Relaxed structures: Cmce BaB2Se6(001) on P-4m2 Si3Ge(112) [diamond structure (110)]

2 cells of BaB2Se6(001) on 2 of Si3Ge(112), with [010] along [11-1]; the film is strained by +0.7% and −3.0% in the plane and +0.8% along its normal. The learned potential PET-MAD placed the film on the substrate, for up to three pairs of terminations. DFT then relaxed up to 6 Å on each side of the interface, with the rest of the substrate held and the rest of the film rigid, and the same atoms of each slab alone.

The interface (16 B, 8 Ba, 24 Ge, 8 H, 48 Se and 72 Si atoms), relaxed in r2SCAN+rVV10:
176
Lattice="0 7.7543 0 -10.9406 0 0 0 0 57.6" pbc="T T F"
H -7.36 1.839 7.198
H -1.89 1.839 7.198
H -10.412 3.796 7.183
H -4.942 3.796 7.183
H -7.316 5.804 7.167
H -1.846 5.804 7.167
H -10.456 7.722 7.21
H -4.986 7.722 7.21
Si -8.218 1.865 8.424
Si -2.747 1.865 8.424
Si -9.533 3.798 8.391
Si -4.063 3.798 8.391
Ge -8.224 5.775 8.408
Ge -2.754 5.775 8.408
Si -9.588 7.719 8.427
Si -4.117 7.719 8.427
Si -6.826 1.853 10.311
Si -1.355 1.853 10.311
Ge -10.935 3.818 10.319
Ge -5.465 3.818 10.319
Si -6.844 5.774 10.346
Si -1.374 5.774 10.346
Si -5.474 7.686 10.339
Si -0.004 7.686 10.339
Si -9.567 7.663 12.243
Si -4.096 7.663 12.243
Ge -8.206 1.874 12.263
Ge -2.736 1.874 12.263
Si -9.575 3.836 12.286
Si -4.104 3.836 12.286
Si -8.204 5.747 12.267
Si -2.733 5.747 12.267
Si -6.838 1.885 14.219
Si -1.368 1.885 14.219
Si -5.47 3.805 14.2
Si 0 3.805 14.2
Si -6.838 5.724 14.18
Si -1.368 5.724 14.18
Ge -5.47 7.682 14.2
Ge 0 7.682 14.2
Si -8.205 1.875 16.138
Si -2.735 1.875 16.138
Si -9.573 3.794 16.119
Si -4.103 3.794 16.119
Ge -8.205 5.752 16.138
Ge -2.735 5.752 16.138
Si -9.573 7.71 16.157
Si -4.103 7.71 16.157
Si -6.838 1.865 18.057
Si -1.368 1.865 18.057
Ge -5.47 3.823 18.077
Ge 0 3.823 18.077
Si -6.838 5.781 18.096
Si -1.368 5.781 18.096
Si -5.47 7.7 18.077
Si 0 7.7 18.077
Ge -8.205 1.893 20.015
Ge -2.735 1.893 20.015
Si -9.573 3.851 20.034
Si -4.103 3.851 20.034
Si -8.205 5.77 20.015
Si -2.735 5.77 20.015
Si -9.573 7.69 19.996
Si -4.103 7.69 19.996
Si -6.838 5.76 21.934
Si -1.368 5.76 21.934
Si -6.838 1.922 21.973
Si -1.368 1.922 21.973
Si -5.47 3.841 21.954
Si 0 3.841 21.954
Ge -5.47 7.718 21.954
Ge 0 7.718 21.954
Si -8.205 1.911 23.892
Si -2.735 1.911 23.892
Si -9.573 3.831 23.873
Si -4.103 3.831 23.873
Ge -8.205 5.789 23.892
Ge -2.735 5.789 23.892
Si -9.573 7.746 23.912
Si -4.103 7.746 23.912
Si -6.818 1.9 25.8
Si -1.398 1.888 25.84
Ge -0.018 3.831 25.81
Si -6.824 5.781 25.846
Si -5.48 7.72 25.828
Si 0.001 7.737 25.84
Ge -5.434 3.838 25.858
Si -1.361 5.806 25.854
Si -9.567 3.809 27.741
Si -8.305 5.786 27.718
Si -4.043 7.707 27.701
Ge -8.164 1.892 27.756
Ge -2.762 1.946 27.844
Si -2.733 5.781 27.773
Si -9.596 7.753 27.77
Si -4.158 3.924 27.886
Si -6.619 5.567 29.283
Si -0.129 3.797 29.533
Ge -5.584 7.702 29.519
Si -1.239 5.844 29.567
Si -1.23 1.72 29.684
Si -6.713 2.046 29.654
Ge -10.627 7.632 29.908
Si -5.257 3.875 30.017
Se -10.028 3.943 31.568
Se -7.752 1.714 31.663
Se -2.687 2.157 31.675
Se -2.018 5.912 31.743
Se -4.905 7.401 31.876
Se -8.172 5.927 32.599
B -0.644 4.705 32.653
B -6.326 0.872 32.795
B -3.597 0.83 33.12
Ba -10.545 0.54 33.191
Se -1.604 3.194 33.596
Se -5.048 2.047 33.863
B -8.905 4.892 34.195
Se -7.264 7.512 34.218
Ba -4.848 5.174 34.294
Se -10.826 5.304 34.512
Se -2.596 7.623 34.52
Se -7.827 3.861 35.316
Se -8.567 0.845 37.208
Se -3.097 4.722 37.208
Se -5.376 2.501 37.688
Se -0.796 2.492 37.685
Se -10.846 6.378 37.688
Se -6.266 6.369 37.685
B -9.801 0.049 38.674
B -7.315 0.049 38.659
Ba -3.085 0.05 38.667
Ba -8.556 3.928 38.667
B -4.331 3.926 38.674
B -1.845 3.926 38.659
Se -6.259 1.468 39.638
Se -0.789 5.345 39.638
Se -10.855 1.477 39.65
Se -5.385 5.354 39.65
Se -3.077 3.138 40.131
Se -8.547 7.015 40.131
Se -8.549 3.139 42.393
Se -3.079 7.016 42.393
Se -5.388 1.477 42.873
Se -0.783 1.469 42.88
Se -6.253 5.347 42.88
Se -10.858 5.354 42.873
Ba -8.549 0.05 43.854
B -4.333 0.05 43.85
B -1.844 0.053 43.86
B -9.803 3.927 43.85
B -7.314 3.93 43.86
Ba -3.079 3.927 43.854
Se -10.85 2.5 44.835
Se -6.266 2.499 44.835
Se -5.379 6.378 44.835
Se -0.796 6.376 44.835
Se -3.095 0.847 45.313
Se -8.566 4.725 45.313
Se -8.555 0.639 47.527
Se -3.084 4.516 47.527
Se -5.502 2.472 48.111
Se -0.662 2.474 48.112
Se -0.032 6.349 48.111
Se -6.133 6.351 48.112
Ba -3.083 0 48.742
Ba -8.553 3.877 48.742
B -4.324 3.823 49.052
B -1.848 3.821 49.05
B -9.794 7.7 49.052
B -7.318 7.698 49.05
Se -6.414 1.449 50.056
Se -10.694 1.451 50.058
Se -5.224 5.328 50.058
Se -0.944 5.326 50.056
Se -3.086 2.971 50.454
Se -8.556 6.849 50.454

The strained slab of Cmce BaB2Se6(001) alone (16 B, 8 Ba and 48 Se atoms), relaxed in r2SCAN+rVV10:
72
Lattice="0 7.7543 0 -10.9406 0 0 0 0 32" pbc="T T F"
Se -8.55 2.982 6.828
Se -3.08 6.859 6.828
Se -5.237 1.467 7.207
Se -0.922 1.469 7.206
Se -10.706 5.345 7.207
Se -6.392 5.345 7.207
B -9.784 3.851 8.222
B -7.314 3.85 8.221
B -4.314 7.727 8.222
B -1.845 7.728 8.22
Ba -8.55 0.017 8.499
Ba -3.081 3.894 8.499
Se -6.138 2.491 9.157
Se -0.021 2.492 9.156
Se -5.491 6.368 9.158
Se -0.668 6.37 9.156
Se -3.079 0.7 9.74
Se -8.548 4.577 9.74
Se -8.537 0.853 11.945
Se -3.067 4.73 11.945
Se -5.345 2.509 12.426
Se -0.765 2.501 12.423
Se -10.815 6.386 12.426
Se -6.236 6.378 12.423
B -9.771 0.057 13.411
B -7.285 0.057 13.397
Ba -3.055 0.059 13.405
Ba -8.525 3.936 13.405
B -4.301 3.934 13.411
B -1.814 3.934 13.397
Se -10.824 1.486 14.387
Se -6.229 1.476 14.376
Se -5.354 5.363 14.387
Se -0.758 5.353 14.376
Se -3.047 3.146 14.868
Se -8.517 7.024 14.868
Se -8.519 3.147 17.131
Se -3.048 7.024 17.131
Se -5.358 1.485 17.61
Se -0.752 1.478 17.617
Se -10.828 5.362 17.61
Se -6.223 5.355 17.617
Ba -8.519 0.058 18.592
B -4.302 0.058 18.588
B -1.813 0.061 18.598
B -9.773 3.936 18.588
B -7.284 3.939 18.598
Ba -3.049 3.936 18.592
Se -10.819 2.509 19.573
Se -6.236 2.508 19.573
Se -5.349 6.386 19.573
Se -0.765 6.385 19.573
Se -3.065 0.856 20.05
Se -8.535 4.733 20.05
Se -8.524 0.647 22.264
Se -3.054 4.524 22.264
Se -5.472 2.481 22.848
Se -0.632 2.482 22.85
Se -6.102 6.359 22.85
Se -0.002 6.358 22.848
Ba -3.052 0.008 23.48
Ba -8.522 3.886 23.48
B -4.293 3.832 23.79
B -1.817 3.83 23.788
B -9.764 7.709 23.79
B -7.288 7.707 23.788
Se -10.664 1.459 24.796
Se -6.383 1.457 24.793
Se -5.193 5.336 24.796
Se -0.913 5.334 24.793
Se -3.055 2.98 25.192
Se -8.525 6.857 25.192
